Relaxed structures from a DFT study of HfCp(NMe2)3 adsorbed on fluorinated monoclinic ZrO2(-111), with 18.0 F per nm²

They can include metastable forms and reference structures, such as a clean host or a free molecule. Learned potentials proposed many of the starting structures, and made any amorphous part.

A slab (C11F48H23HfN3O48Zr36), relaxed in r2SCAN+rVV10 with the first 48 atoms held:
170
Lattice="11.9703 0 0 -4.9808 11.1149 0 0 0 35" pbc="T T F"
F 9.416 1.998 5.005
F 3.769 5.708 5.004
F -1.879 9.416 5
F 6.556 1.361 5.582
F 0.907 5.067 5.582
F 7.224 8.771 5.582
F 2.499 2.95 5.812
F 8.819 6.657 5.812
F 3.168 10.36 5.813
F -0.054 2.424 5.918
F 6.268 6.127 5.92
F 0.618 9.832 5.919
F 1.662 0.015 6.116
F 7.983 3.722 6.116
F 2.332 7.427 6.116
F 10.669 0.321 6.457
F 5.018 4.027 6.457
F -0.633 7.733 6.457
Zr 9.733 2.516 6.792
Zr 4.082 6.221 6.792
Zr -1.568 9.925 6.79
O 4.276 0.652 6.855
O -1.375 4.358 6.854
O 4.945 8.062 6.856
Zr 6.382 0.217 7.083
Zr 0.731 3.923 7.081
Zr 7.05 7.628 7.082
Zr 3.832 2.529 7.253
Zr -1.818 6.235 7.253
Zr 4.502 9.94 7.253
F 8.421 0.907 7.529
F 2.77 4.612 7.528
F -2.88 8.319 7.529
Zr 0.495 0.382 7.725
Zr 6.815 4.087 7.724
Zr 1.165 7.793 7.724
F 1.828 2.098 7.913
F 8.149 5.802 7.914
F 2.499 9.507 7.915
O 5.924 2.207 7.965
O 0.273 5.912 7.965
O 6.593 9.617 7.966
O -0.662 2.122 8.224
O 5.658 5.827 8.225
O 0.008 9.533 8.225
O 8.57 3.279 8.473
O 2.92 6.984 8.473
O -2.73 10.69 8.473
O 3.848 2.966 9.195
O -1.805 6.675 9.225
O 4.519 10.384 9.19
O 6.677 0.225 9.505
O 1.004 3.977 9.536
O 7.306 7.598 9.498
O 0.211 0.317 9.827
O 6.537 3.988 9.832
O 0.912 7.706 9.834
Zr 5.563 2.002 10.111
Zr 6.26 9.412 10.101
Zr -0.131 5.767 10.186
O 4.278 0.442 10.298
Zr -0.275 2.381 10.338
O -1.418 4.181 10.313
Zr 6.042 6.067 10.317
O 4.908 7.864 10.295
Zr 0.374 9.759 10.321
Zr 8.601 3.53 10.537
Zr 2.969 7.247 10.525
O 9.741 1.724 10.608
O 4.074 5.441 10.587
O -1.56 9.154 10.567
Zr -2.711 10.945 10.552
Zr 8.439 0.16 10.735
Zr 2.761 3.873 10.736
Zr -2.868 7.606 10.821
O 1.758 1.929 11.026
O 8.074 5.58 11.051
O 2.437 9.319 11.074
O -3.956 9.381 11.165
O 7.319 1.931 11.358
O 1.681 5.701 11.414
O 4.472 2.895 11.654
O 5.146 10.26 11.674
O -1.071 6.727 11.768
O -0.195 2.783 12.406
O 6.093 6.497 12.417
O 0.347 9.847 12.458
O 2.805 0.271 12.624
O 8.963 3.712 12.644
O 3.314 7.462 12.706
F 0.142 0.251 12.931
O 2.446 3.709 12.91
F 6.481 3.832 12.895
O -3.239 7.297 12.902
O 3.118 11.096 12.922
Zr 7.867 5.499 13.144
Zr 1.527 1.815 13.161
Zr 2.192 9.242 13.161
F 5.588 1.241 13.35
F 0.897 7.474 13.499
F 6.545 8.897 13.526
Zr 4.519 3.314 13.586
F 0.027 5.125 13.624
Zr 5.239 10.813 13.569
Zr 2.141 5.691 13.69
Zr 7.642 2.001 13.751
Zr -1.29 7.189 13.814
O 4.207 5.242 13.884
O 9.758 1.578 13.982
Zr 5.043 7.115 14.046
Zr -0.813 10.753 14.01
Zr -1.356 3.435 14.059
F -2.292 5.423 14.311
O -1.866 9.067 14.275
F 4.115 9.229 14.374
F 3.274 1.936 14.506
F 0.398 2.291 14.781
F 6.608 5.791 14.756
F 1.119 9.754 14.791
F 5.868 2.926 15.032
F 8.343 3.498 14.952
F -3.193 11.034 15.003
F 3.141 7.058 15.108
Zr -3.968 9.16 15.147
F 7.537 0.887 15.306
F 1.905 4.745 15.337
F 6.337 10.558 15.335
F -3.268 7.347 15.462
F -0.49 6.941 15.554
F 6.07 7.996 15.651
F 4.383 0.135 15.863
F -1.171 3.806 15.931
H 2.573 1.327 16.794
H 4.21 10.446 16.811
H 9.082 1.747 16.959
H 0.365 2.832 17.109
H -1.954 8.306 17.147
H -1.896 10.088 17.059
N -3.865 9.271 17.351
H 7.988 7.144 17.527
C -2.379 9.237 17.535
C 2.062 1.53 17.721
C 4.634 10.443 17.821
C 9.56 1.717 17.943
C 0.913 2.33 17.891
H 5.256 9.539 17.903
H 6.501 7.99 17.964
C 7.585 8.035 18.013
N 10.386 0.536 18.083
H 10.148 2.622 18.057
H 3.804 10.327 18.53
H -2.136 9.268 18.602
Hf -4.71 11.096 18.555
H 8.755 1.714 18.691
C 2.463 1.059 19
H 7.888 8.03 19.06
H 3.326 0.442 19.201
C 0.591 2.34 19.27
H -0.247 2.846 19.723
C 1.557 1.566 19.958
N 6.936 10.121 20.312
H 4.858 10.394 20.465
H -2.97 9.794 20.622
H 1.583 1.382 21.021
C 5.69 9.991 21.039
C -3.929 9.668 21.132
H 5.472 8.938 21.272
H 7.943 8.602 21.383
H 5.731 10.532 21.997
H -3.873 10.22 22.082

A slab (C11F48H23HfN3O48Zr36), relaxed in r2SCAN+rVV10 with the first 48 atoms held:
170
Lattice="11.9703 0 0 -4.9808 11.1149 0 0 0 35" pbc="T T F"
F 9.416 1.998 5.005
F 3.769 5.708 5.004
F -1.879 9.416 5
F 6.556 1.361 5.582
F 0.907 5.067 5.582
F 7.224 8.771 5.582
F 2.499 2.95 5.812
F 8.819 6.657 5.812
F 3.168 10.36 5.813
F -0.054 2.424 5.918
F 6.268 6.127 5.92
F 0.618 9.832 5.919
F 1.662 0.015 6.116
F 7.983 3.722 6.116
F 2.332 7.427 6.116
F 10.669 0.321 6.457
F 5.018 4.027 6.457
F -0.633 7.733 6.457
Zr 9.733 2.516 6.792
Zr 4.082 6.221 6.792
Zr -1.568 9.925 6.79
O 4.276 0.652 6.855
O -1.375 4.358 6.854
O 4.945 8.062 6.856
Zr 6.382 0.217 7.083
Zr 0.731 3.923 7.081
Zr 7.05 7.628 7.082
Zr 3.832 2.529 7.253
Zr -1.818 6.235 7.253
Zr 4.502 9.94 7.253
F 8.421 0.907 7.529
F 2.77 4.612 7.528
F -2.88 8.319 7.529
Zr 0.495 0.382 7.725
Zr 6.815 4.087 7.724
Zr 1.165 7.793 7.724
F 1.828 2.098 7.913
F 8.149 5.802 7.914
F 2.499 9.507 7.915
O 5.924 2.207 7.965
O 0.273 5.912 7.965
O 6.593 9.617 7.966
O -0.662 2.122 8.224
O 5.658 5.827 8.225
O 0.008 9.533 8.225
O 8.57 3.279 8.473
O 2.92 6.984 8.473
O -2.73 10.69 8.473
O 3.849 3.002 9.169
O -1.799 6.677 9.208
O 4.52 10.367 9.21
O 6.688 0.214 9.574
O 1.014 3.957 9.576
O 7.344 7.652 9.556
O 0.223 0.295 9.838
O 6.561 4.014 9.836
O 0.905 7.719 9.835
Zr -0.089 5.736 10.145
Zr 6.242 9.443 10.15
O 4.237 0.416 10.18
Zr 5.485 2.051 10.173
O -1.403 4.169 10.278
O 4.932 7.881 10.312
Zr -0.258 2.377 10.351
Zr 6.051 6.066 10.351
Zr 0.396 9.782 10.357
Zr 8.628 3.57 10.491
Zr 2.977 7.266 10.512
Zr -2.678 10.974 10.526
O 9.721 1.738 10.602
O 4.101 5.464 10.618
O -1.557 9.14 10.647
Zr 8.444 0.14 10.76
Zr 2.882 3.829 10.834
Zr -2.851 7.561 10.796
O 1.759 1.898 11.062
O 8.093 5.604 11.101
O 2.463 9.285 11.136
O 7.338 1.982 11.377
O 1.686 5.744 11.383
O -3.966 9.399 11.402
O 4.399 2.748 11.623
O -1.202 6.56 11.712
O 5.159 10.328 11.705
O -0.236 2.699 12.433
O 6.098 6.435 12.445
O 0.495 10.26 12.43
O 2.713 0.131 12.623
O 8.994 3.73 12.635
O 3.33 7.378 12.692
O 2.279 3.808 12.905
F 6.439 3.869 12.94
F 0.708 7.64 12.947
O 8.064 0.041 12.993
O -3.245 7.434 12.983
F 0.152 0.194 13.081
Zr 1.629 1.901 13.191
Zr 7.765 5.454 13.214
Zr 2.127 9.219 13.243
Zr 7.667 2.159 13.424
Zr 2.087 5.774 13.521
F 6.298 8.881 13.548
F -0.011 5.212 13.624
Zr -1.242 7.18 13.707
Zr -3.568 9.529 13.656
Zr 5.132 10.875 13.681
O -1.537 9.15 13.934
Zr -1.338 3.454 14.042
F 5.915 1.354 14.06
O 9.608 1.681 14.097
Zr 4.981 7.144 14.063
Zr -0.686 11.045 14.071
F 3.452 2.045 14.368
O 3.985 5.41 14.362
F -2.369 5.499 14.36
F 3.975 9.251 14.351
F 1.904 0.087 14.833
F 0.438 2.414 14.782
F 7.963 3.621 14.837
F 6.736 6.114 14.838
F 2.201 7.473 14.812
F 1.099 9.918 14.825
F -3.806 8.627 15.323
F 1.808 4.721 15.358
F -0.443 7.005 15.443
F 6.032 10.702 15.373
Zr 3.724 3.889 15.809
F 5.534 3.306 15.884
F -1.344 3.743 15.925
F 5.034 7.609 15.924
F 4.267 0.047 15.974
F 2.74 2.542 16.881
H 3.268 6.867 17.205
H 0.263 3.773 17.475
H 1.888 5.795 17.506
H 5.501 6.14 17.525
H 5.127 1.099 17.723
N 3.803 4.86 17.715
C 2.901 6.042 17.82
H 5.883 4.484 18.015
C 5.165 5.295 18.129
H 0.561 1.218 18.184
H -1.523 10.551 18.332
C 0.485 3.419 18.471
H 5.188 2.639 18.597
C 4.999 1.554 18.71
C 0.613 2.066 18.851
H 2.875 6.39 18.857
Hf 2.871 3.133 19.172
H 5.146 5.594 19.179
N 3.674 1.311 19.256
C -1.618 11.018 19.319
H 5.798 1.204 19.377
C 0.677 4.218 19.626
H 0.622 5.296 19.664
H -2.637 10.868 19.672
H -0.938 10.493 20.005
C 0.896 2.029 20.237
C 0.928 3.358 20.719
N 3.868 4.01 20.741
H 1.074 1.146 20.832
H 2.6 5.692 20.902
H 5.223 2.442 21.108
H 4.289 6.012 21.309
H 5.899 4.065 21.357
C 3.487 5.259 21.367
C 4.993 3.445 21.46
H 1.133 3.659 21.734
H 3.264 5.119 22.437
H 4.776 3.375 22.536

A slab (C11F48H23HfN3O48Zr36), relaxed in r2SCAN+rVV10 with the first 48 atoms held:
170
Lattice="11.9703 0 0 -4.9808 11.1149 0 0 0 35" pbc="T T F"
F 9.416 1.998 5.005
F 3.769 5.708 5.004
F -1.879 9.416 5
F 6.556 1.361 5.582
F 0.907 5.067 5.582
F 7.224 8.771 5.582
F 2.499 2.95 5.812
F 8.819 6.657 5.812
F 3.168 10.36 5.813
F -0.054 2.424 5.918
F 6.268 6.127 5.92
F 0.618 9.832 5.919
F 1.662 0.015 6.116
F 7.983 3.722 6.116
F 2.332 7.427 6.116
F 10.669 0.321 6.457
F 5.018 4.027 6.457
F -0.633 7.733 6.457
Zr 9.733 2.516 6.792
Zr 4.082 6.221 6.792
Zr -1.568 9.925 6.79
O 4.276 0.652 6.855
O -1.375 4.358 6.854
O 4.945 8.062 6.856
Zr 6.382 0.217 7.083
Zr 0.731 3.923 7.081
Zr 7.05 7.628 7.082
Zr 3.832 2.529 7.253
Zr -1.818 6.235 7.253
Zr 4.502 9.94 7.253
F 8.421 0.907 7.529
F 2.77 4.612 7.528
F -2.88 8.319 7.529
Zr 0.495 0.382 7.725
Zr 6.815 4.087 7.724
Zr 1.165 7.793 7.724
F 1.828 2.098 7.913
F 8.149 5.802 7.914
F 2.499 9.507 7.915
O 5.924 2.207 7.965
O 0.273 5.912 7.965
O 6.593 9.617 7.966
O -0.662 2.122 8.224
O 5.658 5.827 8.225
O 0.008 9.533 8.225
O 8.57 3.279 8.473
O 2.92 6.984 8.473
O -2.73 10.69 8.473
O 3.852 2.966 9.205
O -1.797 6.67 9.197
O 4.522 10.376 9.197
O 6.653 0.246 9.519
O 1.01 3.949 9.521
O 7.327 7.65 9.51
O 0.225 0.29 9.839
O 6.542 3.993 9.842
O 0.894 7.697 9.839
Zr 5.549 2.026 10.142
Zr -0.092 5.724 10.127
Zr 6.229 9.428 10.124
O 4.25 0.461 10.319
Zr -0.283 2.366 10.335
O -1.402 4.168 10.305
Zr 6.037 6.068 10.335
O 4.92 7.872 10.301
Zr 0.387 9.773 10.335
Zr 8.607 3.541 10.542
Zr 2.958 7.248 10.541
Zr -2.695 10.946 10.542
O 9.723 1.737 10.564
O 4.073 5.443 10.568
O -1.578 9.145 10.56
Zr 8.423 0.176 10.746
Zr -2.878 7.587 10.747
Zr 2.78 3.883 10.766
O 1.784 1.906 11.031
O 8.099 5.612 11.031
O 2.447 9.316 11.03
O 7.325 1.96 11.374
O 1.674 5.664 11.378
O -3.981 9.365 11.364
O 4.463 2.928 11.711
O -1.175 6.635 11.678
O 5.151 10.337 11.679
O -0.246 2.643 12.394
O 6.069 6.346 12.402
O 0.419 10.032 12.406
O 2.643 0.059 12.661
O 8.973 3.784 12.664
O 3.342 7.504 12.653
O 2.4 3.696 12.926
O -3.254 7.399 12.898
O 3.078 11.094 12.887
F 0.179 0.105 12.965
F 6.491 3.826 12.951
F 0.85 7.509 12.97
Zr 1.513 1.825 13.126
Zr 7.828 5.531 13.139
Zr 2.183 9.229 13.146
F 5.572 1.271 13.339
F -0.107 4.998 13.361
F 6.231 8.694 13.367
Zr -1.163 7.067 13.628
Zr 5.17 10.769 13.624
Zr 4.515 3.364 13.682
Zr 7.621 1.977 13.763
Zr 1.949 5.687 13.775
Zr -3.687 9.395 13.784
O 9.73 1.54 13.967
O 4.053 5.256 13.997
O -1.591 8.953 13.969
Zr -1.407 3.39 14.107
Zr 4.908 7.097 14.094
Zr -0.734 10.796 14.088
F 3.309 1.82 14.38
F -2.363 5.576 14.432
F 3.972 9.283 14.436
F 0.337 2.167 14.741
F 6.657 5.868 14.757
F 1.015 9.583 14.764
F 5.974 2.896 15.029
F 8.456 3.418 14.993
F 2.739 7.17 14.965
F -2.856 10.83 15.009
F 0.156 6.688 15.081
F 6.523 10.364 15.066
F 7.509 0.784 15.252
F 1.706 4.575 15.287
F 8.117 8.23 15.28
F 4.667 0.3 15.834
F -1.058 3.901 15.893
F 5.224 7.583 15.895
H 3.826 3.513 16.051
H 1.703 2.236 16.623
H -1.48 8.861 16.624
C 3.972 3.577 17.174
H 6.669 2.13 17.265
H 5.041 3.695 17.344
H 3.448 4.508 17.436
H 0.063 9.166 17.439
H 1.719 10.591 17.358
C -1.003 9.02 17.609
H -3.565 9.8 17.571
C 1.99 2.382 17.669
N 3.438 2.441 17.83
H 1.511 3.312 18.008
C 6.563 0.127 18.206
C 6.547 1.536 18.156
H 1.565 1.56 18.249
H -1.138 8.079 18.163
N -1.598 10.136 18.304
C -3.013 9.865 18.52
Hf 4.202 0.823 18.884
H -3.153 8.904 19.039
H -3.473 10.641 19.133
C 6.334 2.02 19.469
C 1.372 10.848 19.55
H 6.254 3.058 19.76
H 1.319 9.832 19.913
C 6.218 0.906 20.334
H 2.746 3.147 20.373
N 3.099 1.091 20.574
C 2.674 2.36 21.125
H -1.649 10.195 21.141
H 6.04 0.943 21.397
H 1.632 2.312 21.472
C 3.002 0.034 21.561
H -3.015 11.021 21.907
H 3.287 2.658 21.991
H 3.616 0.244 22.452
